Relaxed structures: Ag3TeSe3Br

In Ag3TeSe3Br, every Ag atom was replaced by Cu or Au. Each began in the structure of Ag3TeSe3Br, and the atoms and the lattice relaxed within its symmetry.

Ag3TeSe3Br (R3m), relaxed in PBEsol (GPAW):
{"group": "R3m", "cell": {"a": 8.045, "c": 11.705}, "sites": [["Ag", "9b", 0.067, 0.5335, 0.6602], ["Br", "3a", 0, 0, 0.3124], ["Se", "9b", 0.0192, 0.5096, 0.4386], ["Te", "3a", 0, 0, 0.6612]]}

Cu3TeSe3Br (R3m), relaxed in r2SCAN (VASP):
{"group": "R3m", "cell": {"a": 7.769, "c": 10.763}, "sites": [["Br", "3a", 0, 0, 0.3344], ["Cu", "9b", 0.0454, 0.5227, 0.6611], ["Se", "9b", 0.1681, 0.3362, 0.767], ["Te", "3a", 0, 0, 0.6514]]}

Cu3TeSe3Br (R3m), relaxed in PBEsol (GPAW):
{"group": "R3m", "cell": {"a": 7.714, "c": 10.601}, "sites": [["Br", "3a", 0, 0, 0.3321], ["Cu", "9b", 0.0453, 0.5226, 0.662], ["Se", "9b", 0.1682, 0.3364, 0.7682], ["Te", "3a", 0, 0, 0.6477]]}

Au3TeSe3Br (R3m), relaxed in PBEsol (GPAW) (doubtful: it relaxed to a cell whose proportions differ from the given one's by over 8%):
{"group": "R3m", "cell": {"a": 8.161, "c": 10.809}, "sites": [["Au", "9b", 0.0465, 0.5233, 0.693], ["Br", "3a", 0, 0, 0.295], ["Se", "9b", 0.0356, 0.5178, 0.4274], ["Te", "3a", 0, 0, 0.6137]]}

Au3TeSe3Br (R3m), held on the lattice of Ag3TeSe3Br, relaxed in r2SCAN (VASP) (doubtful: the cell's symmetry or starting geometry may have kept it from a lower structure):
{"group": "R3m", "cell": {"a": 8.157, "c": 11.894}, "sites": [["Au", "9b", 0.082, 0.541, 0.6566], ["Br", "3a", 0, 0, 0.3227], ["Se", "9b", 0.0173, 0.5086, 0.438], ["Te", "3a", 0, 0, 0.6637]]}

Au3TeSe3Br (R3m), held on the lattice of Ag3TeSe3Br, relaxed in PBEsol (GPAW):
{"group": "R3m", "cell": {"a": 8.047, "c": 11.699}, "sites": [["Au", "9b", 0.0778, 0.5389, 0.6574], ["Br", "3a", 0, 0, 0.3195], ["Se", "9b", 0.0167, 0.5083, 0.4393], ["Te", "3a", 0, 0, 0.6603]]}
